Computed properties of In8Si3GeO4 (C2)

This crystal was derived from Al2GeO (I-42d; itself a constructed crystal) by replacing Al by In, then replacing 75% of the Ge by Si in an ordered pattern.

VASP relaxed the cell in r2SCAN, with PBE PAW potentials (O, Si, Ge_d, In_d), a 520 eV cutoff, Gaussian smearing of 0.1 eV. A copy was also relaxed with PBEsol (VASP) and the machine-learned potential SevenNet-l3i5.

Computing times, on virtual CPUs of a shared AMD EPYC server
Method | k-points | One run
r2SCAN (VASP) | 5×5×4 | 3.8 min on 16 CPUs
PBEsol (VASP) | 5×5×4 | 3.8 min on 8 CPUs
OFR2 (VASP) | 5×5×4 | 5 min on 8 CPUs
SevenNet-l3i5 | n/a | 1.1 s on 1 CPU
One run is the wall time to compute the 16-atom cell from scratch, at fixed geometry with those k-points, plus any analysis of its bands, orbitals and charges, which differs between methods.

The density of states is a broadened average over interpolated bands, and can be 20% or more from the value at the Fermi level itself. The k-mesh alone can make changes of about 3% in the density of states, so its trend here is hardly resolved. A review of the runs doubts the density of states, as the average over energy may be far from the value at the Fermi level itself, and can even change the other way.

Formation energy (eV/atom): r2SCAN gives −0.513, PBEsol gives −0.416, SevenNet-l3i5 gives −0.390
Volume per atom (Å³): r2SCAN gives 21.40, PBEsol gives 21.18, SevenNet-l3i5 gives 22.84
Bulk modulus (GPa): SevenNet-l3i5 gives 38
Density of states within 0.4 eV of E_F (states/eV per atom): r2SCAN gives 0.12, PBEsol gives 0.14

It has no band gap in r2SCAN, and the states at the Fermi level are mainly In p and Si p.

At 0 K, SevenNet-l3i5 finds no imaginary vibration at the zone centre.

The crystal is monoclinic (C2). Its primitive cell in POSCAR format:
In8Si3GeO4
1.0
-2.7276 2.7273 5.7552
2.7276 -2.7273 5.7552
5.4539 5.4534 0
O In Si Ge
4 8 3 1
Direct
0.9996 0.5004 0.2491
0.5004 0.9996 0.7509
0.5005 0.5005 0
0.9996 0.9996 0.5
0.3491 0.3987 0.2228
0.851 0.8994 0.726
0.399 0.8502 0.9759
0.9031 0.3495 0.4752
0.8994 0.851 0.274
0.3987 0.3491 0.7772
0.3495 0.9031 0.5248
0.8502 0.399 0.0241
0.5003 0.9997 0.2496
0.9997 0.5003 0.7504
0.0001 0.0001 0
0.4999 0.4999 0.5